Relaxed structures: I41/amd Mo2N(001) on P-6m2 TaN(10-10)

1 cell of Mo2N(001) on 2 of TaN(10-10), with [010] along [1-213]; the film is strained by −2.6% and −4.3% in the plane and +5.0% along its normal. The learned potential PET-MAD placed the film on the substrate, for up to three pairs of terminations. DFT then relaxed up to 6 Å on each side of the interface, with the rest of the substrate held and the rest of the film rigid, and the same atoms of each slab alone.

The interface (12 Mo, 16 N and 10 Ta atoms), relaxed in r2SCAN+rVV10:
38
Lattice="2.8808 2.9305 0 -2.8808 2.9305 0 0 0 38.4" pbc="T T F"
Ta 0.001 0.002 7.504
Ta 0.001 2.932 7.504
N -1.442 1.467 8.339
N 1.439 1.467 8.339
Ta 0.002 1.466 10.022
Ta 0.002 4.396 10.022
N -1.443 2.929 10.873
N 1.438 2.929 10.873
Ta 0 0 12.556
Ta 0 2.93 12.556
N -1.44 1.465 13.402
N 1.44 1.465 13.402
Ta 0 1.465 15.096
Ta 0 4.396 15.097
N -1.443 2.93 15.943
N 1.443 2.931 15.943
Ta 0 0 17.645
Ta 0.001 2.931 17.658
N -1.44 1.466 18.28
N -1.439 4.396 18.296
N 0 0.004 20.15
Mo -1.435 4.394 20.424
Mo 1.436 4.394 20.358
Mo 0.001 2.933 22.179
Mo 0.002 0.002 22.3
N -1.439 1.467 22.553
N 0.003 2.932 24.318
Mo -1.438 4.396 24.5
Mo -1.432 1.461 24.631
Mo -2.868 2.925 26.359
Mo 0.002 2.932 26.507
N 1.443 1.469 26.61
N -2.875 2.928 28.486
Mo -1.441 1.466 28.625
Mo -1.434 4.395 28.758
Mo -0.018 0.035 30.526
Mo 0.041 2.89 30.528
N 1.407 4.423 30.897

The strained slab of I41/amd Mo2N(001) alone (12 Mo and 6 N atoms), relaxed in r2SCAN+rVV10:
18
Lattice="2.8808 2.9305 0 -2.8808 2.9305 0 0 0 24" pbc="T T F"
N -0.002 0.01 6.575
Mo -1.442 1.476 6.94
Mo 1.439 1.476 6.973
Mo -0.002 2.939 8.681
Mo -0.002 0.011 8.804
N -1.444 1.476 8.997
N -0.001 2.94 10.867
Mo 1.44 1.475 11.013
Mo -1.437 1.47 11.155
Mo -2.869 2.929 12.878
Mo 0.001 2.936 13.026
N 1.443 1.473 13.129
N -2.875 2.932 15.004
Mo -1.442 1.47 15.144
Mo -1.434 4.399 15.276
Mo -0.018 0.039 17.044
Mo 0.04 2.894 17.047
N 1.407 4.427 17.416
